Relaxed structures: P-3m1 MgCl2(0001) on I-42d AgAlTe2(101)

11 cells of MgCl2(0001) on 3 of AgAlTe2(101), with [1-100] along [010]; the film is strained by +2.6% and +1.2% in the plane and −1.1% along its normal. The learned potential PET-MAD placed the film on the substrate, for up to three pairs of terminations. DFT then relaxed up to 6 Å on each side of the interface, with the rest of the substrate held and the rest of the film rigid, and the same atoms of each slab alone.

The interface (24 Ag, 24 Al, 88 Cl, 44 Mg and 48 Te atoms), relaxed in r2SCAN+rVV10:
228
Lattice="6.3378 0 0 -3.1689 20.3958 0 0 0 57.6" pbc="T T F"
Te 4.115 3.923 6.625
Te 0.946 10.721 6.625
Te -2.223 17.52 6.625
Ag -0.236 2.425 7.443
Ag 2.932 9.223 7.443
Ag -0.236 16.022 7.443
Ag -0.379 5.281 8.095
Ag 2.79 12.079 8.095
Ag -0.379 18.878 8.095
Te 1.749 1.103 8.555
Te 4.918 7.901 8.555
Te 1.749 14.7 8.555
Al 3.259 3.264 8.972
Al 0.09 10.063 8.972
Al 3.259 16.861 8.972
Te 1.759 5.293 9.795
Te -1.41 12.092 9.795
Te 1.759 18.891 9.795
Al 0.016 0.611 10.474
Al 3.185 7.41 10.474
Al 0.016 14.209 10.474
Te 4.763 2.606 11.045
Te 1.594 9.405 11.045
Te -1.575 16.204 11.045
Ag 0 4.735 11.877
Ag 3.169 11.533 11.877
Ag 0 18.332 11.877
Te 1.456 0.005 12.578
Te 4.625 6.804 12.578
Te 1.456 13.602 12.578
Ag 3.169 2.074 13.279
Ag 0 8.873 13.279
Ag 3.169 15.671 13.279
Te 1.584 4.203 14.093
Te -1.584 11.002 14.093
Te 1.584 17.8 14.093
Al 3.169 6.212 14.68
Al 0 13.011 14.68
Al 3.169 19.809 14.68
Te 4.882 1.482 15.381
Te 1.713 8.281 15.381
Te -1.456 15.079 15.381
Al 0 3.551 16.082
Al 3.169 10.35 16.082
Al 0 17.148 16.082
Te 4.753 5.56 16.669
Te 1.584 12.359 16.669
Te -1.584 19.157 16.669
Ag 3.169 0.89 17.484
Ag 0 7.689 17.484
Ag 3.169 14.488 17.484
Te 1.456 2.959 18.185
Te 4.625 9.758 18.185
Te 1.456 16.556 18.185
Ag 3.169 5.028 18.886
Ag 0 11.827 18.886
Ag 3.169 18.625 18.886
Te 4.753 0.358 19.7
Te 1.584 7.157 19.7
Te -1.584 13.956 19.7
Al 0 2.368 20.288
Al 3.169 9.166 20.288
Al 0 15.965 20.288
Te 4.882 4.436 20.988
Te 1.713 11.235 20.988
Te -1.456 18.034 20.988
Al 0 6.505 21.689
Al 3.169 13.304 21.689
Al 0 20.102 21.689
Te 1.584 1.716 22.276
Te 4.753 8.514 22.276
Te 1.584 15.313 22.276
Ag 3.17 3.85 23.144
Ag -0.006 10.654 23.133
Ag 3.165 17.45 23.137
Te 1.45 5.947 23.79
Te -1.73 12.741 23.793
Te 1.445 19.541 23.793
Ag 0.208 1.012 24.595
Ag 3.371 7.828 24.599
Ag 0.195 14.618 24.588
Te 4.926 3.231 25.202
Te 1.72 10.028 25.211
Te -1.431 16.829 25.203
Al 0.009 5.382 25.916
Al 3.147 12.175 25.905
Al -0.001 18.973 25.916
Al 2.777 2.787 26.521
Al -0.425 9.595 26.544
Al 2.76 16.382 26.524
Te 1.664 0.497 26.893
Te 4.823 7.291 26.895
Te 1.644 14.092 26.887
Te 1.714 4.724 27.737
Te -1.522 11.521 27.757
Te 1.675 18.298 27.756
Cl 0.06 0.541 30.942
Cl 3.23 2.404 30.943
Cl 3.273 13.514 30.94
Cl 0.096 15.368 30.927
Cl 0.036 4.252 31
Cl 3.247 6.108 30.98
Cl 0.088 7.958 30.956
Cl 3.255 9.795 30.971
Cl 0.127 11.656 30.986
Cl 3.27 17.217 30.953
Cl 0.052 19.1 30.967
Mg 4.288 0.546 32.296
Mg 1.111 2.391 32.294
Mg 4.283 4.251 32.332
Mg 1.126 6.105 32.317
Mg 4.309 7.957 32.314
Mg 1.157 9.804 32.331
Mg 4.323 11.66 32.296
Mg 1.162 13.524 32.299
Mg -2.012 15.366 32.292
Mg 1.135 17.224 32.274
Mg -2.045 19.087 32.307
Cl 2.172 0.551 33.647
Cl -0.959 13.522 33.639
Cl 2.203 15.377 33.633
Cl -0.968 17.222 33.639
Cl 2.181 19.075 33.635
Cl 5.337 2.38 33.657
Cl 2.172 4.24 33.658
Cl 5.354 6.114 33.671
Cl 2.191 7.951 33.669
Cl -0.967 9.81 33.657
Cl 2.223 11.674 33.658
Cl 4.335 0.536 36.736
Cl 1.166 2.391 36.736
Cl 4.335 4.245 36.736
Cl 1.166 6.099 36.736
Cl 4.335 7.953 36.736
Cl 1.166 9.807 36.736
Cl 4.335 11.661 36.736
Cl 1.166 13.516 36.736
Cl -2.003 15.37 36.736
Cl 1.166 17.224 36.736
Cl -2.003 19.078 36.736
Mg 2.222 0.537 38.077
Mg 5.391 2.391 38.077
Mg 2.222 4.245 38.077
Mg -0.947 6.099 38.077
Mg 2.222 7.953 38.077
Mg -0.947 9.808 38.077
Mg 2.222 11.662 38.077
Mg -0.947 13.516 38.077
Mg 2.222 15.37 38.077
Mg -0.947 17.224 38.077
Mg 2.222 19.078 38.077
Cl 0.108 0.536 39.417
Cl 3.276 2.39 39.417
Cl 0.108 4.244 39.417
Cl 3.276 6.098 39.417
Cl 0.108 7.953 39.417
Cl 3.276 9.807 39.417
Cl 0.108 11.661 39.417
Cl 3.276 13.515 39.417
Cl 0.108 15.369 39.417
Cl 3.276 17.224 39.417
Cl 0.108 19.078 39.417
Cl 4.335 0.536 42.517
Cl 1.166 2.391 42.517
Cl 4.335 4.245 42.517
Cl 1.166 6.099 42.517
Cl 4.335 7.953 42.517
Cl 1.166 9.807 42.517
Cl 4.335 11.661 42.517
Cl 1.166 13.516 42.517
Cl -2.003 15.37 42.517
Cl 1.166 17.224 42.517
Cl -2.003 19.078 42.517
Mg 2.222 0.537 43.858
Mg 5.391 2.391 43.858
Mg 2.222 4.245 43.858
Mg -0.947 6.099 43.858
Mg 2.222 7.953 43.858
Mg -0.947 9.808 43.858
Mg 2.222 11.662 43.858
Mg -0.947 13.516 43.858
Mg 2.222 15.37 43.858
Mg -0.947 17.224 43.858
Mg 2.222 19.078 43.858
Cl 0.108 0.536 45.198
Cl 3.276 2.39 45.198
Cl 0.108 4.244 45.198
Cl 3.276 6.098 45.198
Cl 0.108 7.953 45.198
Cl 3.276 9.807 45.198
Cl 0.108 11.661 45.198
Cl 3.276 13.515 45.198
Cl 0.108 15.369 45.198
Cl 3.276 17.224 45.198
Cl 0.108 19.078 45.198
Cl 4.317 0.535 48.283
Cl 1.148 2.389 48.283
Cl 4.317 4.243 48.283
Cl 1.148 6.097 48.283
Cl 4.317 7.951 48.283
Cl 1.148 9.805 48.283
Cl 4.317 11.66 48.283
Cl 1.148 13.514 48.283
Cl -2.021 15.368 48.283
Cl 1.148 17.222 48.283
Cl -2.021 19.076 48.283
Mg 2.203 0.535 49.622
Mg 5.371 2.389 49.622
Mg 2.202 4.243 49.622
Mg 5.371 6.097 49.622
Mg 2.203 7.952 49.622
Mg -0.966 9.806 49.622
Mg 2.203 11.66 49.622
Mg -0.966 13.514 49.622
Mg 2.202 15.368 49.622
Mg -0.966 17.222 49.622
Mg 2.203 19.076 49.622
Cl 0.092 0.536 50.975
Cl 3.26 2.39 50.975
Cl 0.092 4.244 50.975
Cl 3.26 6.098 50.975
Cl 0.092 7.952 50.975
Cl 3.26 9.806 50.975
Cl 0.092 11.661 50.975
Cl 3.26 13.515 50.975
Cl 0.092 15.369 50.975
Cl 3.26 17.223 50.975
Cl 0.092 19.077 50.975

The strained slab of P-3m1 MgCl2(0001) alone (88 Cl and 44 Mg atoms), relaxed in r2SCAN+rVV10:
132
Lattice="6.3378 0 0 -3.1689 20.3958 0 0 0 33.6" pbc="T T F"
Cl 0.087 0.53 6.779
Cl 3.255 2.386 6.779
Cl 0.085 4.239 6.779
Cl 3.256 6.096 6.779
Cl 0.088 7.948 6.779
Cl 3.256 9.803 6.777
Cl 0.088 11.656 6.777
Cl 3.256 13.51 6.778
Cl 0.089 15.364 6.778
Cl 3.257 17.217 6.778
Cl 0.087 19.073 6.778
Mg 4.31 0.534 8.128
Mg 1.141 2.387 8.128
Mg 4.309 4.243 8.129
Mg 1.141 6.095 8.129
Mg 4.311 7.951 8.129
Mg 1.142 9.804 8.128
Mg 4.312 11.659 8.128
Mg 1.143 13.512 8.129
Mg -2.025 15.366 8.128
Mg 1.143 17.221 8.128
Mg -2.027 19.074 8.129
Cl 2.198 0.532 9.468
Cl 5.366 2.388 9.467
Cl 2.197 4.24 9.469
Cl 5.366 6.095 9.468
Cl 2.199 7.949 9.468
Cl -0.969 9.804 9.469
Cl 2.199 11.656 9.468
Cl -0.969 13.511 9.469
Cl 2.199 15.366 9.467
Cl -0.97 17.219 9.468
Cl 2.198 19.076 9.468
Cl 4.34 0.531 12.584
Cl 1.171 2.385 12.584
Cl 4.34 4.239 12.584
Cl 1.171 6.093 12.584
Cl 4.34 7.947 12.584
Cl 1.171 9.802 12.584
Cl 4.34 11.656 12.584
Cl 1.171 13.51 12.584
Cl -1.998 15.364 12.584
Cl 1.171 17.218 12.584
Cl -1.998 19.072 12.584
Mg 2.227 0.531 13.925
Mg 5.396 2.385 13.925
Mg 2.227 4.239 13.925
Mg -0.942 6.094 13.925
Mg 2.227 7.948 13.925
Mg -0.942 9.802 13.925
Mg 2.227 11.656 13.925
Mg -0.942 13.51 13.925
Mg 2.227 15.364 13.925
Mg -0.942 17.218 13.925
Mg 2.227 19.073 13.925
Cl 0.113 0.53 15.265
Cl 3.281 2.385 15.265
Cl 0.113 4.239 15.265
Cl 3.281 6.093 15.265
Cl 0.113 7.947 15.265
Cl 3.281 9.801 15.265
Cl 0.113 11.655 15.265
Cl 3.281 13.509 15.265
Cl 0.113 15.364 15.265
Cl 3.281 17.218 15.265
Cl 0.113 19.072 15.265
Cl 4.34 0.531 18.365
Cl 1.171 2.385 18.365
Cl 4.34 4.239 18.365
Cl 1.171 6.093 18.365
Cl 4.34 7.947 18.365
Cl 1.171 9.802 18.365
Cl 4.34 11.656 18.365
Cl 1.171 13.51 18.365
Cl -1.998 15.364 18.365
Cl 1.171 17.218 18.365
Cl -1.998 19.072 18.365
Mg 2.227 0.531 19.706
Mg 5.396 2.385 19.706
Mg 2.227 4.239 19.706
Mg -0.942 6.094 19.706
Mg 2.227 7.948 19.706
Mg -0.942 9.802 19.706
Mg 2.227 11.656 19.706
Mg -0.942 13.51 19.706
Mg 2.227 15.364 19.706
Mg -0.942 17.218 19.706
Mg 2.227 19.073 19.706
Cl 0.113 0.53 21.046
Cl 3.281 2.385 21.046
Cl 0.113 4.239 21.046
Cl 3.281 6.093 21.046
Cl 0.113 7.947 21.046
Cl 3.281 9.801 21.046
Cl 0.113 11.655 21.046
Cl 3.281 13.509 21.046
Cl 0.113 15.364 21.046
Cl 3.281 17.218 21.046
Cl 0.113 19.072 21.046
Cl 4.322 0.529 24.131
Cl 1.153 2.383 24.131
Cl 4.322 4.237 24.131
Cl 1.153 6.091 24.131
Cl 4.322 7.945 24.131
Cl 1.153 9.8 24.131
Cl 4.322 11.654 24.131
Cl 1.153 13.508 24.131
Cl -2.016 15.362 24.131
Cl 1.153 17.216 24.131
Cl -2.016 19.07 24.131
Mg 2.208 0.529 25.47
Mg 5.377 2.383 25.47
Mg 2.208 4.237 25.47
Mg 5.377 6.092 25.47
Mg 2.208 7.946 25.47
Mg -0.961 9.8 25.47
Mg 2.208 11.654 25.47
Mg -0.961 13.508 25.47
Mg 2.208 15.363 25.47
Mg -0.961 17.217 25.47
Mg 2.208 19.071 25.47
Cl 0.097 0.53 26.823
Cl 3.266 2.384 26.823
Cl 0.097 4.238 26.823
Cl 3.266 6.093 26.823
Cl 0.097 7.947 26.823
Cl 3.266 9.801 26.823
Cl 0.097 11.655 26.823
Cl 3.266 13.509 26.823
Cl 0.097 15.363 26.823
Cl 3.266 17.218 26.823
Cl 0.097 19.072 26.823

The interface (24 Ag, 24 Al, 88 Cl, 44 Mg and 48 Te atoms), relaxed in r2SCAN+rVV10:
228
Lattice="6.3378 0 0 -3.1689 20.3958 0 0 0 57.6" pbc="T T F"
Te 1.656 1.178 6.665
Te 4.825 7.977 6.665
Te 1.656 14.775 6.665
Te 1.634 5.383 7.624
Te -1.535 12.182 7.624
Te 1.634 18.98 7.624
Al 2.753 3.091 7.917
Al -0.416 9.889 7.917
Al 2.753 16.688 7.917
Al 0.004 0.51 8.542
Al 3.173 7.308 8.542
Al 0.004 14.107 8.542
Te 4.884 2.64 9.271
Te 1.715 9.439 9.271
Te -1.454 16.238 9.271
Ag 0.147 4.862 9.92
Ag 3.316 11.66 9.92
Ag 0.147 18.459 9.92
Te 4.602 6.777 10.692
Te 1.433 13.576 10.692
Te -1.735 20.374 10.692
Ag 3.149 2.061 11.371
Ag -0.02 8.859 11.371
Ag 3.149 15.658 11.371
Te 1.584 4.203 12.213
Te -1.584 11.002 12.213
Te 1.584 17.8 12.213
Al 3.169 6.212 12.8
Al 0 13.011 12.8
Al 3.169 19.809 12.8
Te 4.882 1.482 13.501
Te 1.713 8.281 13.501
Te -1.456 15.079 13.501
Al 0 3.551 14.202
Al 3.169 10.35 14.202
Al 0 17.148 14.202
Te 4.753 5.56 14.789
Te 1.584 12.359 14.789
Te -1.584 19.157 14.789
Ag 3.169 0.89 15.604
Ag 0 7.689 15.604
Ag 3.169 14.488 15.604
Te 1.456 2.959 16.305
Te 4.625 9.758 16.305
Te 1.456 16.556 16.305
Ag 3.169 5.028 17.006
Ag 0 11.827 17.006
Ag 3.169 18.625 17.006
Te 4.753 0.358 17.82
Te 1.584 7.157 17.82
Te -1.584 13.956 17.82
Al 0 2.368 18.408
Al 3.169 9.166 18.408
Al 0 15.965 18.408
Te 4.882 4.436 19.108
Te 1.713 11.235 19.108
Te -1.456 18.034 19.108
Al 0 6.505 19.809
Al 3.169 13.304 19.809
Al 0 20.102 19.809
Te 1.584 1.716 20.397
Te 4.753 8.514 20.397
Te 1.584 15.313 20.397
Ag 3.169 3.845 21.211
Ag 0 10.643 21.211
Ag 3.169 17.442 21.211
Te 1.456 5.913 21.912
Te -1.713 12.712 21.912
Te 1.456 19.511 21.912
Ag 0 1.184 22.613
Ag 3.169 7.982 22.613
Ag 0 14.781 22.613
Te 4.766 3.314 23.43
Te 1.604 10.12 23.432
Te -1.562 16.917 23.421
Al 0.021 5.306 24.023
Al 3.2 12.105 24.033
Al 0.024 18.909 24.027
Te 1.747 0.618 24.687
Te 4.936 7.426 24.672
Te 1.765 14.221 24.674
Al 3.243 2.653 25.477
Al 0.096 9.454 25.486
Al 3.264 16.254 25.471
Te 1.732 4.789 25.962
Te -1.428 11.585 25.981
Te 1.747 18.39 25.959
Ag 5.999 0.605 26.433
Ag 2.854 7.393 26.401
Ag -0.319 14.188 26.407
Ag -0.171 3.455 27.19
Ag 3.028 10.236 27.223
Ag -0.135 17.03 27.182
Te 4.102 1.976 27.806
Te 0.968 8.735 27.799
Te -2.204 15.558 27.79
Cl 2.685 3.948 30.946
Cl -0.481 5.798 30.93
Cl 2.665 11.362 30.938
Cl -0.509 13.225 30.938
Cl 2.686 18.78 30.946
Cl 2.687 0.226 30.964
Cl 5.887 2.087 30.984
Cl 2.686 7.651 30.958
Cl -0.532 9.521 30.986
Cl 2.639 15.067 31.006
Cl -0.479 16.932 30.977
Mg 0.583 0.232 32.318
Mg 3.746 2.092 32.295
Mg 0.583 3.952 32.306
Mg 3.743 5.798 32.289
Mg 0.558 7.651 32.29
Mg 3.715 9.51 32.319
Mg 0.547 11.372 32.288
Mg 3.718 13.21 32.298
Mg 0.546 15.069 32.332
Mg -2.61 16.933 32.306
Mg 0.578 18.782 32.312
Cl 4.799 3.952 33.64
Cl 1.624 5.805 33.642
Cl 4.79 7.643 33.649
Cl 1.605 9.511 33.641
Cl 4.801 0.239 33.653
Cl 1.647 2.097 33.657
Cl -1.566 11.375 33.651
Cl 1.6 13.198 33.655
Cl -1.562 15.068 33.654
Cl 1.623 16.937 33.668
Cl -1.545 18.777 33.659
Cl 2.671 0.241 36.725
Cl 5.84 2.095 36.725
Cl 2.671 3.949 36.725
Cl -0.498 5.803 36.725
Cl 2.671 7.658 36.725
Cl -0.498 9.512 36.725
Cl 2.671 11.366 36.725
Cl -0.498 13.22 36.725
Cl 2.671 15.074 36.725
Cl -0.498 16.928 36.725
Cl 2.671 18.783 36.725
Mg 0.558 0.241 38.066
Mg 3.727 2.095 38.066
Mg 0.558 3.95 38.066
Mg 3.727 5.804 38.066
Mg 0.558 7.658 38.066
Mg 3.727 9.512 38.066
Mg 0.558 11.366 38.066
Mg 3.727 13.22 38.066
Mg 0.558 15.075 38.066
Mg -2.611 16.929 38.066
Mg 0.558 18.783 38.066
Cl 4.781 0.241 39.406
Cl 1.612 2.095 39.406
Cl 4.781 3.949 39.406
Cl 1.612 5.803 39.406
Cl 4.781 7.657 39.406
Cl 1.612 9.511 39.406
Cl -1.556 11.366 39.406
Cl 1.612 13.22 39.406
Cl -1.556 15.074 39.406
Cl 1.612 16.928 39.406
Cl -1.556 18.782 39.406
Cl 2.671 0.241 42.506
Cl 5.84 2.095 42.506
Cl 2.671 3.949 42.506
Cl -0.498 5.803 42.506
Cl 2.671 7.658 42.506
Cl -0.498 9.512 42.506
Cl 2.671 11.366 42.506
Cl -0.498 13.22 42.506
Cl 2.671 15.074 42.506
Cl -0.498 16.928 42.506
Cl 2.671 18.783 42.506
Mg 0.558 0.241 43.846
Mg 3.727 2.095 43.846
Mg 0.558 3.95 43.846
Mg 3.727 5.804 43.846
Mg 0.558 7.658 43.846
Mg 3.727 9.512 43.846
Mg 0.558 11.366 43.846
Mg 3.727 13.22 43.846
Mg 0.558 15.075 43.846
Mg -2.611 16.929 43.846
Mg 0.558 18.783 43.846
Cl 4.781 0.241 45.187
Cl 1.612 2.095 45.187
Cl 4.781 3.949 45.187
Cl 1.612 5.803 45.187
Cl 4.781 7.657 45.187
Cl 1.612 9.511 45.187
Cl -1.556 11.366 45.187
Cl 1.612 13.22 45.187
Cl -1.556 15.074 45.187
Cl 1.612 16.928 45.187
Cl -1.556 18.782 45.187
Cl 2.653 0.239 48.272
Cl 5.822 2.093 48.272
Cl 2.653 3.947 48.272
Cl -0.516 5.802 48.272
Cl 2.653 7.656 48.272
Cl -0.516 9.51 48.272
Cl 2.653 11.364 48.272
Cl -0.516 13.218 48.272
Cl 2.653 15.072 48.272
Cl -0.516 16.927 48.272
Cl 2.653 18.781 48.272
Mg 0.538 0.239 49.611
Mg 3.707 2.094 49.611
Mg 0.538 3.948 49.611
Mg 3.707 5.802 49.611
Mg 0.539 7.656 49.611
Mg 3.707 9.51 49.611
Mg 0.539 11.364 49.611
Mg 3.707 13.219 49.611
Mg 0.538 15.073 49.611
Mg -2.63 16.927 49.611
Mg 0.539 18.781 49.611
Cl 4.765 0.24 50.964
Cl 1.596 2.095 50.964
Cl 4.765 3.949 50.964
Cl 1.596 5.803 50.964
Cl 4.765 7.657 50.964
Cl 1.596 9.511 50.964
Cl -1.572 11.365 50.964
Cl 1.596 13.219 50.964
Cl -1.572 15.074 50.964
Cl 1.596 16.928 50.964
Cl -1.572 18.782 50.964
